Relaxed structures from a DFT study of these cases:
- Ni (Fm-3m)
- pseudomorphic Ni on V(110)

They can include metastable forms and reference structures, such as a clean host or a free molecule. Learned potentials proposed many of the starting structures, and made any amorphous part.

Whole layers (NiV8, net moment 1.1 μB), relaxed in r2SCAN+rVV10 with the first 2 atoms held:
9
Lattice="2.5766 0 0 1.7177 2.4292 0 0 0 36.7" pbc="T T F"
V 0 0 2
V 0.859 1.215 4.104
V 0.001 0 6.198
V 0.861 1.215 8.301
V 0.003 0.001 10.408
V 0.862 1.215 12.518
V 0.003 0 14.607
V 0.862 1.214 16.684
Ni 1.721 2.429 18.521

Whole layers (NiV8), relaxed in PBEsol with the first 2 atoms held:
9
Lattice="2.5623 0 0 1.7082 2.4158 0 0 0 36.4963" pbc="T T F"
V 0 0 1.989
V 0.854 1.208 4.081
V 0.001 0.001 6.152
V 0.856 1.21 8.244
V 0.003 0.003 10.335
V 0.858 1.212 12.434
V 0.005 0.005 14.514
V 0.86 1.213 16.584
Ni 0.007 0.004 18.422

Whole layers (NiV8), relaxed in rev-vdW-DF2 with the first 2 atoms held:
9
Lattice="2.5773 0 0 1.7182 2.4299 0 0 0 36.7099" pbc="T T F"
V 0 0 2.001
V 0.859 1.215 4.105
V 1.718 2.429 6.189
V 3.436 1.214 8.293
V 4.293 2.427 10.397
V 3.434 1.213 12.51
V 4.293 2.427 14.601
V 3.434 1.212 16.683
Ni 2.57 0 18.544

Whole layers (NiV8), relaxed in RPBE with the first 2 atoms held:
9
Lattice="2.6165 0 0 1.7443 2.4669 0 0 0 37.2685" pbc="T T F"
V 0 0 2.031
V 0.872 1.233 4.167
V 0.001 0.001 6.281
V 0.876 1.236 8.418
V 0.006 0.005 10.556
V 0.88 1.24 12.698
V 0.009 0.008 14.823
V 0.881 1.242 16.928
Ni 0.01 0.008 18.812

Whole layers (Ni2V8), relaxed in r2SCAN+rVV10 with the first 2 atoms held:
10
Lattice="2.5766 0 0 1.7177 2.4292 0 0 0 36.7" pbc="T T F"
V 0 0 2
V 0.859 1.215 4.104
V 0 0 6.199
V 0.858 1.213 8.301
V 1.716 2.425 10.41
V 0.856 1.209 12.518
V 4.288 2.425 14.61
V 3.422 1.215 16.672
Ni 2.528 0.026 18.58
Ni 1.115 1.025 20.424

Whole layers (Ni2V8), relaxed in r2SCAN+rVV10 with the first 2 atoms held:
10
Lattice="2.5766 0 0 1.7177 2.4292 0 0 0 36.7" pbc="T T F"
V 0 0 2
V 0.859 1.215 4.104
V 1.717 2.428 6.199
V 0.858 1.211 8.302
V 1.716 2.425 10.41
V 0.857 1.209 12.518
V 1.719 2.421 14.61
V 0.867 1.2 16.672
Ni 1.761 2.39 18.58
Ni 3.173 1.392 20.424

Whole layers (Ni2V8, net moment 0.8 μB), relaxed in PBEsol with the first 2 atoms held:
10
Lattice="2.5623 0 0 1.7082 2.4158 0 0 0 36.4963" pbc="T T F"
V 0 0 1.989
V 0.854 1.208 4.081
V 4.269 2.415 6.153
V 3.414 1.205 8.245
V 1.705 2.411 10.339
V 0.851 1.201 12.437
V 4.263 2.411 14.518
V 3.4 1.209 16.568
Ni 2.484 0.044 18.469
Ni 1.142 0.993 20.298

Whole layers (Ni2V8, net moment 0.8 μB), relaxed in rev-vdW-DF2 with the first 2 atoms held:
10
Lattice="2.5773 0 0 1.7182 2.4299 0 0 0 36.7099" pbc="T T F"
V 0 0 2
V 0.859 1.215 4.105
V 2.574 0 6.189
V 3.43 1.213 8.292
V 4.286 2.426 10.397
V 3.424 1.21 12.507
V 4.278 2.426 14.599
V 3.41 1.217 16.661
Ni 2.49 0.046 18.579
Ni 1.149 0.994 20.44

Whole layers (Ni2V8, net moment 0.9 μB), relaxed in RPBE with the first 2 atoms held:
10
Lattice="2.6165 0 0 1.7443 2.4669 0 0 0 37.2685" pbc="T T F"
V 0 0 2.031
V 0.872 1.233 4.167
V 2.616 0.001 6.281
V 0.873 1.235 8.419
V 0.002 0.002 10.558
V 0.875 1.235 12.698
V 2.615 0.006 14.826
V 3.478 1.245 16.913
Ni 2.545 0.055 18.863
Ni 1.188 1.015 20.757

Whole layers (Ni3V8, net moment 0.8 μB), relaxed in r2SCAN+rVV10 with the first 2 atoms held:
11
Lattice="2.5766 0 0 1.7177 2.4292 0 0 0 36.7" pbc="T T F"
V 0 0 2
V 0.859 1.215 4.104
V 2.578 0.002 6.198
V 3.439 1.22 8.3
V 0.007 0.007 10.408
V 0.868 1.224 12.52
V 2.583 0.014 14.612
V 3.431 1.237 16.656
Ni 2.52 0.06 18.557
Ni 1.108 1.059 20.443
Ni 2.432 0.123 22.216

Whole layers (Ni3V8, net moment 0.9 μB), relaxed in r2SCAN+rVV10 with the first 2 atoms held:
11
Lattice="2.5766 0 0 1.7177 2.4292 0 0 0 36.7" pbc="T T F"
V 0 0 2
V 0.859 1.215 4.104
V 4.292 2.428 6.198
V 3.43 1.21 8.301
V 4.286 2.421 10.408
V 3.425 1.204 12.519
V 4.279 2.419 14.61
V 3.413 1.21 16.654
Ni 2.52 0.019 18.573
Ni 1.178 0.968 20.462
Ni 2.412 1.917 22.249

Whole layers (Ni3V8, net moment 1.4 μB), relaxed in PBEsol with the first 2 atoms held:
11
Lattice="2.5623 0 0 1.7082 2.4158 0 0 0 36.4963" pbc="T T F"
V 0 0 1.989
V 0.854 1.208 4.081
V 1.708 2.415 6.152
V 0.853 1.204 8.244
V 1.707 2.409 10.335
V 0.852 1.199 12.435
V 4.263 2.409 14.517
V 3.399 1.208 16.564
Ni 2.485 0.041 18.473
Ni 1.145 0.989 20.35
Ni 2.319 1.971 22.129

Whole layers (Ni3V8, net moment 1.4 μB), relaxed in rev-vdW-DF2 with the first 2 atoms held:
11
Lattice="2.5773 0 0 1.7182 2.4299 0 0 0 36.7099" pbc="T T F"
V 0 0 2
V 0.859 1.215 4.105
V 2.577 0 6.189
V 0.859 1.215 8.292
V 1.719 2.429 10.396
V 0.86 1.213 12.508
V 2.573 0.002 14.602
V 3.423 1.222 16.659
Ni 2.506 0.048 18.586
Ni 1.17 0.993 20.49
Ni 2.362 1.973 22.296

Whole layers (Ni3V8, net moment 1.5 μB), relaxed in RPBE with the first 2 atoms held:
11
Lattice="2.6165 0 0 1.7443 2.4669 0 0 0 37.2685" pbc="T T F"
V 0 0 2.031
V 0.872 1.233 4.167
V 1.746 2.466 6.281
V 0.876 1.231 8.418
V 1.751 2.462 10.556
V 0.881 1.227 12.698
V 1.748 2.463 14.826
V 3.484 1.235 16.907
Ni 2.558 0.04 18.864
Ni 1.202 0.999 20.811
Ni 2.411 1.994 22.645

Whole layers (NiV8), relaxed in r2SCAN+rVV10 with the first 2 atoms held:
9
Lattice="2.5766 0 0 1.7177 2.4292 0 0 0 36.7" pbc="T T F"
V 0 0 2
V 0.859 1.215 4.104
V 2.576 0.001 6.199
V 3.433 1.216 8.303
V 2.572 0.001 10.411
V 3.43 1.217 12.515
V 2.571 0.003 14.552
Ni 3.431 1.217 16.505
V 2.573 0.002 18.405

Whole layers (NiV8), relaxed in PBEsol with the first 2 atoms held:
9
Lattice="2.5623 0 0 1.7082 2.4158 0 0 0 36.4963" pbc="T T F"
V 0 0 1.989
V 0.854 1.208 4.081
V 2.562 0.001 6.153
V 3.416 1.21 8.247
V 2.562 0.002 10.339
V 3.416 1.211 12.432
V 2.562 0.003 14.469
Ni 3.416 1.211 16.423
V 2.563 0.003 18.332

Whole layers (NiV8), relaxed in rev-vdW-DF2 with the first 2 atoms held:
9
Lattice="2.5773 0 0 1.7182 2.4299 0 0 0 36.7099" pbc="T T F"
V 0 0 2.001
V 0.859 1.215 4.105
V 2.576 0.001 6.189
V 3.434 1.215 8.294
V 2.574 0 10.397
V 3.431 1.215 12.502
V 2.572 0.001 14.549
Ni 3.432 1.215 16.521
V 2.572 0.001 18.452

Whole layers (NiV8), relaxed in RPBE with the first 2 atoms held:
9
Lattice="2.6165 0 0 1.7443 2.4669 0 0 0 37.2685" pbc="T T F"
V 0 0 2.031
V 0.872 1.233 4.167
V 1.745 2.466 6.281
V 0.874 1.23 8.422
V 1.747 2.462 10.559
V 0.875 1.228 12.697
V 1.748 2.46 14.768
Ni 0.878 1.225 16.774
V 1.751 2.458 18.727
